Relaxed structures from a DFT study of an N vacancy near the interface of Al2O3 on GaN(0001)

They can include metastable forms and reference structures, such as a clean host or a free molecule. Learned potentials proposed many of the starting structures, and made any amorphous part.

A reaction's end (Al52Ga75H5N74O79, charge +2), relaxed in r2SCAN:
285
Lattice="11.4785 0 0 -0.4415 11.47 0 -0.3313 -0.3754 23.6772" pbc="T T T"
N 7.861 5.498 0.043
N 0.795 10.088 0.047
N 8.739 2.459 0.115
N 2.525 4.006 0.083
N 10.954 4.786 0.138
N 6.54 0.173 0.234
N 0.336 1.689 0.193
N 4.749 6.266 0.177
N 6.964 8.555 0.155
N 3.905 9.363 0.197
N 1.684 7.062 0.264
N 10.046 7.834 0.299
N 9.156 10.892 0.289
Ga 5.161 1.484 0.669
Ga 2.158 2.194 0.696
Ga 7.355 3.739 0.673
Ga 4.314 4.465 0.745
Ga 2.546 10.629 0.741
Ga 8.3 0.734 0.85
Ga 10.473 3.006 0.769
Ga 1.226 5.242 0.804
Ga 9.573 6.005 0.801
Ga 6.559 6.752 0.77
Ga 3.482 7.573 0.821
Ga 0.342 8.358 0.836
Ga 5.672 9.83 0.823
Ga 10.966 11.339 0.796
Ga 8.683 9.088 0.883
N 5.187 1.443 2.666
N 2.111 2.2 2.673
N 10.501 2.971 2.725
N 7.398 3.731 2.68
N 4.311 4.488 2.714
N 6.535 6.79 2.736
N 2.541 10.625 2.711
N 10.952 11.378 2.744
N 8.288 0.694 2.782
N 1.228 5.265 2.758
N 9.61 6.017 2.756
N 3.438 7.563 2.77
N 0.354 8.331 2.783
N 8.721 9.095 2.811
N 5.652 9.858 2.765
Ga 3.435 0.939 3.333
Ga 5.644 3.213 3.325
Ga 2.555 3.97 3.342
Ga 4.771 6.268 3.341
Ga 6.509 0.188 3.362
Ga 0.353 1.7 3.353
Ga 8.725 2.485 3.366
Ga 10.934 4.748 3.371
Ga 7.84 5.498 3.357
Ga 1.673 7.045 3.387
Ga 10.049 7.804 3.376
Ga 6.956 8.571 3.401
Ga 3.874 9.366 3.355
Ga 0.796 10.122 3.388
Ga 9.178 10.887 3.394
N 6.519 0.183 5.32
N 3.427 0.934 5.304
N 0.346 1.695 5.322
N 8.738 2.468 5.332
N 5.647 3.222 5.296
N 2.55 3.971 5.314
N 10.93 4.745 5.339
N 7.852 5.515 5.32
N 4.772 6.281 5.307
N 10.048 7.808 5.338
N 3.872 9.366 5.32
N 0.783 10.117 5.344
N 1.665 7.041 5.38
N 6.965 8.588 5.355
N 9.182 10.881 5.353
Ga 5.189 1.447 5.941
Ga 7.408 3.736 5.949
Ga 4.324 4.492 5.912
Ga 1.217 5.218 5.92
Ga 6.541 6.794 5.945
Ga 3.473 7.575 5.887
Ga 0.314 8.347 5.927
Ga 11.384 -0.077 5.986
Ga 8.286 0.682 5.959
Ga 2.106 2.19 5.964
Ga 10.502 2.958 5.971
Ga 9.607 6.026 5.963
Ga 8.738 9.096 5.974
Ga 5.641 9.877 5.953
Ga 2.546 10.633 5.961
N 8.289 0.67 7.922
N 5.174 1.449 7.896
N 2.097 2.197 7.936
N 10.518 2.957 7.944
N 7.416 3.742 7.908
N 4.318 4.508 7.867
N 9.612 6.033 7.929
N 6.544 6.814 7.902
N 3.453 7.575 7.887
N 0.332 8.321 7.933
N 8.765 9.088 7.939
N 5.628 9.883 7.913
N 2.53 10.625 7.923
N -0.077 -0.099 7.955
N 1.214 5.232 7.95
Ga 1.677 7.04 8.151
Ga 8.736 2.452 8.539
Ga 5.641 3.227 8.501
Ga 2.59 3.965 8.527
Ga 4.784 6.283 8.474
Ga 6.973 8.619 8.513
Ga 3.864 9.375 8.524
Ga 6.508 0.207 8.558
Ga 3.427 0.931 8.573
Ga 0.345 1.672 8.613
Ga 10.889 4.749 8.574
Ga 7.845 5.527 8.556
Ga 10.058 7.793 8.604
Ga 0.792 10.088 8.597
Ga 9.186 10.882 8.576
N 5.631 3.251 10.433
N 4.781 6.309 10.405
N 6.472 0.258 10.516
N 3.397 0.921 10.535
N 8.745 2.464 10.481
N 2.61 3.988 10.492
N 7.826 5.538 10.528
N 6.959 8.669 10.454
N 3.822 9.365 10.473
N 9.204 10.891 10.532
N 0.341 1.65 10.618
N 10.888 4.777 10.556
N 10.07 7.775 10.573
N 0.803 10.022 10.567
H 1.842 6.817 10.78
Ga 1.22 5.149 11.033
Ga 7.392 3.72 11.054
Ga 4.388 4.544 11.083
Ga 6.533 6.862 11.084
Ga 3.651 7.621 11.14
Ga 8.71 9.136 11.119
Ga 5.628 9.944 11.088
Ga 8.269 0.688 11.187
Ga 5.133 1.529 11.189
Ga 2.124 2.205 11.192
Ga 10.47 2.937 11.155
Ga 2.533 10.621 11.218
Ga -0.097 -0.149 11.286
Ga 9.535 6.031 11.312
Ga 0.07 8.539 11.509
H 8.31 0.606 12.718
O 1.125 5.029 12.847
O 6.563 7.392 12.841
O 7.31 3.352 12.869
O 4.802 4.796 12.904
O 3.848 7.496 12.925
O 9.073 8.93 12.933
O 5.28 9.998 12.887
O 4.72 1.98 12.96
O 1.839 2.452 13.009
O -0.24 10.564 13.032
O 10.4 3.01 13.078
O 2.529 10.796 13.083
O 9.038 6.128 13.154
O 0.242 7.81 13.201
Al 8.117 7.652 13.694
Al 5.612 3.321 13.758
Al 0.526 3.565 13.809
Al 8.722 2.907 13.895
Al 5.288 8.402 13.854
Al 4.046 6.036 13.952
Al 0.865 6.347 13.991
Al 4.118 10.916 13.989
Al 10.519 9.171 14.192
Al 1.12 11.085 14.307
Al 2.909 2.368 14.457
O 8.655 1.332 14.747
O -0.264 5.202 14.845
O 2.452 6.172 14.782
Al 9.356 5.735 14.946
O 6.958 8.631 14.862
O 5.553 0.488 15.007
O 4.131 3.627 14.981
O 4.243 9.434 15.001
O 0.408 0.755 15.115
O 5.088 6.869 15.07
O 9.658 7.641 15.116
O 3.088 0.693 15.163
O 6.661 2.985 15.224
O 8.974 4.023 15.183
O 0.673 9.583 15.242
O 9.416 10.26 15.232
O 1.417 3.092 15.325
Al 10.14 0.516 15.379
Al 7.034 1.183 15.604
O 7.535 5.96 15.635
Al 7.938 9.65 15.97
Al 6.501 7.321 16.154
Al 7.459 4.233 16.291
Al 4.522 0.846 16.515
Al 2.442 6.511 16.524
Al 0.662 1.989 16.62
O 7.251 11.11 16.575
Al 4.334 3.97 16.724
Al -0.136 5.112 16.665
Al 4.078 9.177 16.698
O 10.356 1.493 16.814
O 0.735 6.601 16.826
O 2.609 8.226 16.849
O 9.734 5.834 16.945
Al 0.958 9.027 16.904
Al 9.603 7.615 17.073
O 7.953 8.269 17.09
O 6.157 1.462 17.215
O 3.813 2.368 17.262
O 5.917 4.543 17.357
O 3.208 5.209 17.418
O 5.329 8.059 17.365
O 10.736 8.923 17.447
O 0.076 3.591 17.491
O 3.991 10.773 17.479
O 8.51 3.83 17.766
Al 9.556 2.462 18.022
Al 7.142 0.384 18.1
O 1.53 1.374 18.086
O 1.541 9.834 18.468
Al 9.056 5.358 18.709
O 8.508 1.194 18.752
Al 3.305 2.318 18.962
O 9.681 7.207 18.997
Al 5.07 7.683 19.084
Al 10.278 9.341 19.132
Al 1.544 -0.027 19.194
Al 5.887 4.642 19.197
O 5.911 10.809 19.271
O -0.624 11.046 19.313
Al 0.322 3.486 19.382
O 2.145 3.669 19.363
O 10.718 4.971 19.419
Al 2.925 5.32 19.389
O 4.643 6.013 19.417
O 1.662 6.642 19.437
O 3.744 8.822 19.429
O 8.683 10.136 19.365
Al 4.099 10.662 19.387
O 10.575 2.215 19.481
O 3.393 0.606 19.604
Al 9.871 0.523 19.692
O 4.81 3.269 19.658
O 7.53 5.205 19.706
Al 1.939 8.447 19.659
Al -0.207 6.671 19.827
O 6.502 8.103 19.945
Al 7.116 9.697 19.88
O 0.103 8.501 20.082
O 1.584 -0.288 21.139
O 6.732 2.086 21.341
O 0.532 3.635 21.311
O 3.038 5.145 21.307
O 3.976 10.623 21.336
O 9.33 0.642 21.419
O 5.799 4.771 21.533
O 2.034 8.64 21.478
O 3.408 2.289 21.559
Al 5.239 2.939 21.552
O 8.963 3.86 21.583
O 10.773 6.313 21.56
O 7.243 9.763 21.648
Al 3.161 0.461 21.681
Al 7.598 5.132 21.651
O 8.019 6.92 21.731
O 4.828 7.642 21.745
O 10.028 9.267 21.747
Al 0.476 9.593 21.775
Al 8.344 2.138 21.904
Al 2.233 3.644 21.865
Al 10.606 4.517 21.935
Al 6.631 8.072 21.892
Al 4.476 5.897 21.99
Al 3.661 9.002 22.017
Al 9.625 7.529 22.148
Al 8.767 10.486 22.146
H -0.019 1.292 22.848
H 6.246 -0.231 22.89
H 1.351 6.714 22.921
N 3.092 0.512 23.656
N 5.263 2.865 23.654

A reaction's end (Al52Ga75H5N74O79, charge +2), relaxed in r2SCAN:
285
Lattice="11.4785 0 0 -0.4415 11.47 0 -0.3313 -0.3754 23.6772" pbc="T T T"
N 7.863 5.495 0.046
N 0.798 10.088 0.045
N 8.743 2.456 0.119
N 2.53 4.003 0.076
N 10.956 4.784 0.134
N 6.544 0.169 0.237
N 0.337 1.685 0.193
N 4.755 6.263 0.171
N 6.966 8.552 0.159
N 3.908 9.364 0.189
N 1.686 7.061 0.258
N 10.044 7.83 0.301
N 9.159 10.889 0.295
Ga 5.163 1.48 0.665
Ga 2.161 2.189 0.686
Ga 7.358 3.735 0.671
Ga 4.321 4.463 0.735
Ga 2.549 10.624 0.742
Ga 10.478 3.005 0.768
Ga 1.23 5.239 0.794
Ga 9.576 6.002 0.803
Ga 6.56 6.748 0.771
Ga 3.489 7.572 0.806
Ga 0.341 8.358 0.827
Ga 5.672 9.826 0.823
Ga 10.97 11.336 0.8
Ga 8.303 0.73 0.853
Ga 8.686 9.084 0.887
N 5.189 1.435 2.665
N 2.115 2.188 2.665
N 10.508 2.968 2.73
N 7.406 3.723 2.681
N 4.325 4.485 2.704
N 6.537 6.783 2.74
N 3.449 7.562 2.749
N 2.543 10.615 2.715
N 8.293 0.688 2.787
N 1.238 5.259 2.75
N 9.616 6.011 2.764
N 0.351 8.332 2.769
N 8.728 9.087 2.817
N 5.653 9.851 2.767
N 10.958 11.373 2.751
Ga 3.438 0.928 3.331
Ga 5.651 3.205 3.319
Ga 2.572 3.956 3.316
Ga 4.768 6.267 3.341
Ga 6.511 0.181 3.36
Ga 0.359 1.694 3.354
Ga 8.732 2.479 3.367
Ga 10.945 4.744 3.369
Ga 7.843 5.492 3.356
Ga 1.683 7.057 3.352
Ga 10.06 7.799 3.385
Ga 6.96 8.566 3.4
Ga 3.876 9.355 3.363
Ga 0.798 10.11 3.398
Ga 9.184 10.88 3.395
N 6.521 0.172 5.319
N 3.426 0.923 5.304
N 0.349 1.689 5.332
N 8.752 2.461 5.34
N 5.66 3.206 5.291
N 2.58 3.951 5.28
N 7.853 5.505 5.324
N 4.761 6.282 5.312
N 1.678 7.063 5.311
N 3.871 9.349 5.33
N 10.967 4.747 5.354
N 10.063 7.792 5.356
N 6.97 8.581 5.353
N 0.781 10.095 5.358
N 9.189 10.869 5.355
Ga 1.292 5.261 5.818
Ga 8.289 0.666 5.949
Ga 5.189 1.434 5.938
Ga 7.413 3.723 5.946
Ga 4.342 4.482 5.902
Ga 6.531 6.791 5.933
Ga 3.441 7.564 5.928
Ga 11.39 -0.091 5.991
Ga 2.112 2.187 5.958
Ga 10.515 2.962 5.968
Ga 9.616 6.008 5.952
Ga 0.343 8.31 5.967
Ga 8.745 9.083 5.972
Ga 5.638 9.863 5.951
Ga 2.545 10.62 5.964
N 1.449 5.255 7.816
N 8.277 0.627 7.915
N 5.168 1.432 7.895
N 2.093 2.188 7.936
N 7.426 3.722 7.915
N 4.368 4.493 7.857
H 0.576 4.749 7.915
N 9.546 6.023 7.93
N 6.505 6.826 7.891
N 3.403 7.555 7.916
N 8.758 9.073 7.936
N 5.616 9.865 7.909
N 2.519 10.609 7.925
N -0.079 -0.105 7.961
N 10.501 2.938 7.963
N 0.33 8.276 7.962
Ga 5.651 3.2 8.507
Ga 2.681 3.914 8.54
Ga 4.753 6.285 8.479
Ga 1.664 7.043 8.533
Ga 6.965 8.618 8.521
Ga 3.853 9.356 8.528
Ga 6.491 0.178 8.557
Ga 3.419 0.908 8.579
Ga 0.354 1.653 8.649
Ga 8.689 2.376 8.551
Ga 7.741 5.536 8.561
Ga 10.04 7.782 8.605
Ga 0.783 10.068 8.608
Ga 9.19 10.859 8.586
Ga 10.389 4.621 8.811
N 5.615 3.24 10.435
N 4.762 6.306 10.41
N 6.469 0.244 10.508
N 3.379 0.922 10.538
N 8.739 2.442 10.489
N 2.579 4.008 10.483
N 7.791 5.525 10.532
N 6.967 8.66 10.458
N 3.824 9.369 10.475
N 9.207 10.874 10.535
N 0.339 1.614 10.64
N 10.827 4.734 10.632
N 10.047 7.731 10.559
N 0.797 9.972 10.579
Ga 1.216 5.305 10.951
Ga 7.376 3.7 11.064
Ga 4.368 4.54 11.088
Ga 6.504 6.868 11.101
Ga 3.586 7.613 11.116
Ga 8.738 9.115 11.122
Ga 5.625 9.93 11.091
Ga 8.261 0.653 11.198
Ga 5.126 1.511 11.186
Ga 2.111 2.224 11.201
Ga 10.467 2.869 11.222
Ga 2.52 10.612 11.226
Ga 0.247 8.276 11.32
Ga -0.528 11.252 11.322
Ga 9.484 6.031 11.358
H 8.294 0.586 12.728
O 1.099 5.071 12.782
O 7.316 3.349 12.875
O 4.799 4.785 12.907
O 6.56 7.406 12.852
O 3.851 7.504 12.903
O 9.066 8.946 12.934
O 5.282 10.017 12.887
O 4.748 1.95 12.957
O 1.847 2.49 13.017
O 10.401 3.001 13.115
O 0.239 7.831 13.148
O -0.261 10.677 13.097
O 2.525 10.81 13.086
O 9.007 6.132 13.171
Al 8.117 7.678 13.71
Al 5.612 3.303 13.763
Al 0.533 3.615 13.8
Al 8.713 2.912 13.926
Al 4.053 6.052 13.932
Al 5.281 8.425 13.851
Al 0.867 6.376 13.952
Al 4.116 10.949 13.985
Al 10.538 9.201 14.132
Al 1.122 11.096 14.327
Al 2.886 2.38 14.482
O 8.669 1.329 14.754
O -0.251 5.221 14.824
O 2.453 6.168 14.753
O 6.954 8.649 14.869
O 5.568 0.492 15.018
O 4.142 3.605 14.986
Al 9.354 5.751 14.958
O 4.239 9.455 14.995
O 5.079 6.885 15.068
O 9.647 7.647 15.105
O 3.105 0.704 15.162
O 0.447 0.757 15.202
O 6.684 2.985 15.221
O 8.978 4.041 15.196
O 0.684 9.566 15.225
O 9.43 10.268 15.232
O 1.408 3.12 15.327
Al 10.165 0.523 15.391
Al 7.05 1.18 15.614
O 7.53 5.97 15.657
Al 7.953 9.663 15.969
Al 6.498 7.338 16.155
Al 7.456 4.243 16.298
Al 4.535 0.856 16.517
Al 2.461 6.521 16.494
Al 0.66 2.016 16.641
Al -0.111 5.136 16.648
O 7.261 11.115 16.588
Al 4.331 3.97 16.727
Al 4.085 9.193 16.692
O 10.346 1.534 16.817
O 0.748 6.643 16.791
O 2.629 8.23 16.841
O 9.755 5.844 16.94
Al 0.956 8.991 16.884
Al 9.6 7.624 17.063
O 7.955 8.283 17.091
O 6.167 1.472 17.221
O 3.811 2.369 17.266
O 5.913 4.538 17.359
O 3.202 5.215 17.404
O 5.332 8.073 17.365
O 10.734 8.925 17.441
O 0.11 3.63 17.498
O 3.999 10.783 17.483
O 8.508 3.846 17.771
Al 9.53 2.468 18.038
Al 7.14 0.386 18.108
O 1.532 1.405 18.117
O 1.537 9.829 18.454
Al 9.059 5.37 18.711
O 8.501 1.196 18.77
Al 3.292 2.317 18.963
O 9.679 7.208 18.996
Al 5.071 7.687 19.081
Al 10.285 9.352 19.121
Al 1.549 -0.029 19.187
Al 5.886 4.641 19.199
O 5.915 10.807 19.277
O -0.621 11.057 19.3
Al 0.324 3.494 19.379
O 2.15 3.681 19.375
O 10.711 4.974 19.438
Al 2.921 5.332 19.384
O 4.64 6.016 19.412
O 1.653 6.648 19.428
O 3.744 8.824 19.433
O 8.69 10.14 19.373
Al 4.104 10.662 19.389
O 10.57 2.228 19.479
O 3.394 0.601 19.605
Al 9.876 0.529 19.696
O 4.812 3.265 19.66
O 7.529 5.209 19.707
Al 1.936 8.452 19.651
Al -0.212 6.678 19.832
O 6.503 8.103 19.945
Al 7.123 9.695 19.881
O 0.099 8.508 20.081
O 1.584 -0.291 21.135
O 6.736 2.081 21.343
O 0.533 3.633 21.311
O 3.036 5.155 21.306
O 3.98 10.624 21.337
O 9.339 0.643 21.425
Al 5.241 2.933 21.545
O 5.801 4.769 21.53
O 2.034 8.639 21.474
O 3.409 2.287 21.557
O 8.962 3.859 21.585
Al 7.599 5.131 21.648
O 10.776 6.319 21.566
Al 3.162 0.458 21.677
O 8.019 6.919 21.733
O 4.831 7.643 21.744
O 7.247 9.762 21.651
O 10.03 9.267 21.756
Al 0.476 9.592 21.773
Al 8.347 2.136 21.906
Al 2.236 3.647 21.854
Al 10.606 4.518 21.927
Al 6.633 8.072 21.894
Al 4.479 5.897 21.985
Al 3.661 9.001 22.009
Al 9.624 7.53 22.151
Al 8.771 10.485 22.15
H -0.024 1.286 22.849
H 6.252 -0.237 22.893
H 1.351 6.712 22.914
N 3.095 0.507 23.653
N 5.268 2.859 23.65

A reaction's end (Al52Ga75H5N74O79, charge +2), relaxed in HSE06:
285
Lattice="11.4785 0 0 -0.4415 11.47 0 -0.3313 -0.3754 23.6772" pbc="T T T"
N 7.86 5.498 0.047
N 8.739 2.459 0.122
N 2.525 4.006 0.081
N 10.955 4.785 0.139
N 0.794 10.088 0.051
N 6.539 0.173 0.24
N 0.336 1.689 0.199
N 4.747 6.268 0.18
N 6.962 8.556 0.157
N 3.903 9.363 0.194
N 1.682 7.063 0.27
N 10.045 7.834 0.299
N 9.156 10.893 0.287
Ga 5.16 1.484 0.67
Ga 2.158 2.195 0.696
Ga 7.354 3.74 0.674
Ga 4.312 4.468 0.745
Ga 2.546 10.63 0.74
Ga 10.474 3.007 0.773
Ga 1.227 5.242 0.804
Ga 9.573 6.005 0.8
Ga 6.557 6.753 0.769
Ga 3.48 7.574 0.823
Ga 0.341 8.358 0.839
Ga 5.669 9.83 0.823
Ga 10.964 11.34 0.798
Ga 8.299 0.732 0.852
Ga 8.683 9.089 0.88
N 5.186 1.444 2.668
N 2.111 2.201 2.675
N 10.501 2.973 2.728
N 7.397 3.732 2.681
N 4.309 4.49 2.714
N 6.534 6.791 2.736
N 2.541 10.627 2.711
N 10.951 11.379 2.746
N 8.289 0.694 2.783
N 1.228 5.265 2.76
N 9.61 6.018 2.756
N 3.437 7.565 2.773
N 0.353 8.332 2.786
N 8.72 9.096 2.809
N 5.65 9.858 2.766
Ga 3.434 0.94 3.334
Ga 5.643 3.215 3.325
Ga 2.555 3.971 3.343
Ga 4.771 6.269 3.341
Ga 6.509 0.189 3.361
Ga 0.353 1.7 3.354
Ga 8.725 2.486 3.366
Ga 10.933 4.75 3.372
Ga 7.84 5.5 3.356
Ga 1.672 7.046 3.389
Ga 10.047 7.805 3.375
Ga 6.956 8.572 3.4
Ga 3.873 9.368 3.356
Ga 0.796 10.123 3.388
Ga 9.177 10.887 3.395
N 6.519 0.184 5.32
N 3.426 0.935 5.304
N 0.347 1.697 5.323
N 8.738 2.47 5.332
N 5.646 3.223 5.295
N 2.55 3.972 5.314
N 10.93 4.747 5.339
N 7.852 5.517 5.319
N 4.772 6.282 5.308
N 10.048 7.809 5.338
N 3.871 9.368 5.32
N 0.783 10.119 5.343
N 1.665 7.042 5.383
N 6.964 8.589 5.354
N 9.183 10.882 5.354
Ga 5.189 1.448 5.939
Ga 7.407 3.738 5.946
Ga 4.323 4.493 5.912
Ga 1.216 5.217 5.92
Ga 6.541 6.795 5.943
Ga 3.474 7.577 5.887
Ga 0.312 8.35 5.926
Ga 11.384 -0.076 5.985
Ga 8.286 0.684 5.957
Ga 2.106 2.192 5.964
Ga 10.502 2.959 5.97
Ga 9.608 6.028 5.963
Ga 8.738 9.097 5.973
Ga 5.641 9.878 5.95
Ga 2.546 10.634 5.961
N 8.29 0.673 7.92
N 5.174 1.451 7.895
N 2.097 2.2 7.936
N 10.519 2.96 7.942
N 7.416 3.745 7.905
N 4.317 4.511 7.867
N 1.214 5.235 7.949
N 9.613 6.035 7.929
N 6.544 6.816 7.901
N 3.453 7.576 7.888
N 0.333 8.322 7.932
N 8.765 9.09 7.938
N 5.628 9.884 7.91
N 2.529 10.626 7.923
N -0.076 -0.097 7.955
Ga 1.677 7.042 8.143
Ga 8.736 2.456 8.533
Ga 5.64 3.23 8.498
Ga 2.589 3.967 8.527
Ga 4.784 6.284 8.473
Ga 6.972 8.621 8.511
Ga 3.865 9.377 8.521
Ga 6.509 0.209 8.552
Ga 3.426 0.932 8.572
Ga 0.346 1.675 8.613
Ga 10.89 4.75 8.573
Ga 7.846 5.529 8.554
Ga 10.059 7.795 8.602
Ga 0.792 10.089 8.598
Ga 9.186 10.884 8.572
N 5.631 3.256 10.428
N 4.785 6.309 10.407
N 6.475 0.26 10.509
N 3.396 0.922 10.533
N 8.746 2.471 10.473
N 2.608 3.99 10.493
N 7.828 5.54 10.526
N 6.959 8.673 10.452
N 3.824 9.37 10.471
N 9.205 10.892 10.529
N 0.341 1.653 10.62
N 10.888 4.779 10.555
N 10.07 7.779 10.572
N 0.804 10.02 10.569
H 1.825 6.818 10.763
Ga 1.217 5.146 11.036
Ga 7.391 3.722 11.052
Ga 4.387 4.543 11.087
Ga 6.54 6.866 11.082
Ga 3.673 7.63 11.139
Ga 8.711 9.138 11.115
Ga 5.629 9.951 11.086
Ga 8.271 0.696 11.173
Ga 5.137 1.531 11.179
Ga 2.126 2.207 11.194
Ga 10.467 2.941 11.155
Ga 2.533 10.625 11.219
Ga -0.095 -0.149 11.28
Ga 9.536 6.034 11.309
Ga 0.064 8.542 11.517
H 8.32 0.632 12.71
O 1.114 5.028 12.848
O 6.57 7.401 12.837
O 4.739 1.966 12.947
O 7.306 3.354 12.865
O 4.786 4.787 12.914
O 3.857 7.502 12.92
O 9.08 8.93 12.929
O 5.275 10.002 12.885
O 1.843 2.457 13.013
O -0.235 10.557 13.028
O 10.396 3.011 13.077
O 2.527 10.796 13.086
O 9.038 6.135 13.154
O 0.246 7.804 13.201
Al 8.124 7.657 13.693
Al 5.606 3.305 13.759
Al 0.522 3.563 13.807
Al 8.712 2.908 13.896
Al 4.054 6.05 13.946
Al 5.295 8.409 13.853
Al 0.864 6.343 13.996
Al 4.115 10.919 13.991
Al 10.52 9.169 14.194
Al 1.115 11.073 14.31
Al 2.892 2.361 14.473
O 8.657 1.332 14.746
O -0.266 5.201 14.847
O 2.46 6.17 14.774
Al 9.352 5.739 14.948
O 6.964 8.633 14.858
O 5.55 0.488 15.009
O 4.134 3.592 14.992
O 4.251 9.437 15.002
O 0.411 0.747 15.12
O 5.094 6.879 15.064
O 9.649 7.645 15.115
O 3.087 0.688 15.167
O 6.67 2.981 15.218
O 8.966 4.03 15.177
O 0.666 9.574 15.244
O 9.42 10.264 15.228
O 1.404 3.086 15.326
Al 10.142 0.519 15.377
Al 7.035 1.179 15.6
O 7.533 5.962 15.65
Al 7.947 9.649 15.962
Al 6.503 7.329 16.149
Al 7.46 4.233 16.29
Al 4.526 0.842 16.516
Al 2.45 6.504 16.518
Al 0.659 1.988 16.627
O 7.257 11.107 16.565
Al 4.337 3.953 16.731
Al -0.136 5.114 16.663
Al 4.079 9.174 16.697
O 10.359 1.501 16.807
O 0.742 6.603 16.808
O 2.612 8.22 16.842
O 9.737 5.833 16.94
Al 0.953 9.002 16.901
Al 9.593 7.609 17.078
O 7.95 8.276 17.087
O 6.163 1.451 17.209
O 3.817 2.356 17.278
O 5.917 4.526 17.361
O 3.211 5.203 17.414
O 5.328 8.056 17.365
O 0.081 3.596 17.493
O 10.732 8.911 17.45
O 3.993 10.767 17.481
O 8.516 3.83 17.763
Al 9.557 2.461 18.02
Al 7.148 0.373 18.09
O 1.523 1.375 18.094
O 1.53 9.822 18.465
O 8.514 1.184 18.741
Al 9.058 5.35 18.711
Al 3.31 2.317 18.977
O 9.675 7.188 18.992
Al 5.067 7.684 19.085
Al 10.289 9.351 19.131
Al 1.546 -0.032 19.191
Al 5.886 4.64 19.2
O 5.915 10.804 19.266
O -0.624 11.05 19.316
Al 0.322 3.483 19.38
O 2.147 3.667 19.371
O 10.719 4.966 19.42
Al 2.926 5.319 19.39
O 4.642 6.012 19.414
O 1.658 6.64 19.434
O 3.738 8.82 19.429
O 8.69 10.131 19.378
Al 4.1 10.656 19.386
O 10.571 2.217 19.478
O 3.389 0.598 19.603
Al 9.87 0.525 19.694
O 4.81 3.272 19.668
O 7.53 5.194 19.709
Al 1.932 8.443 19.659
Al -0.215 6.666 19.826
Al 7.119 9.695 19.884
O 6.493 8.108 19.951
O 0.095 8.493 20.082
O 1.586 -0.295 21.137
O 0.532 3.637 21.31
O 3.042 5.144 21.307
O 3.972 10.62 21.333
O 9.324 0.643 21.419
O 6.733 2.1 21.352
O 5.799 4.776 21.538
O 2.029 8.639 21.476
O 3.407 2.285 21.555
Al 5.239 2.945 21.56
O 8.964 3.861 21.592
O 10.765 6.31 21.558
O 7.247 9.759 21.65
Al 3.159 0.456 21.68
Al 7.598 5.13 21.655
O 8.015 6.92 21.733
O 4.825 7.642 21.747
O 10.033 9.266 21.754
Al 0.476 9.593 21.779
Al 8.343 2.141 21.913
Al 2.234 3.644 21.86
Al 10.606 4.517 21.935
Al 6.629 8.071 21.895
Al 4.476 5.897 21.993
Al 3.655 9 22.013
Al 9.622 7.528 22.149
Al 8.769 10.484 22.143
H 6.246 -0.233 22.898
H -0.022 1.293 22.858
H 1.349 6.716 22.929
N 3.092 0.513 23.657
N 5.26 2.866 23.659
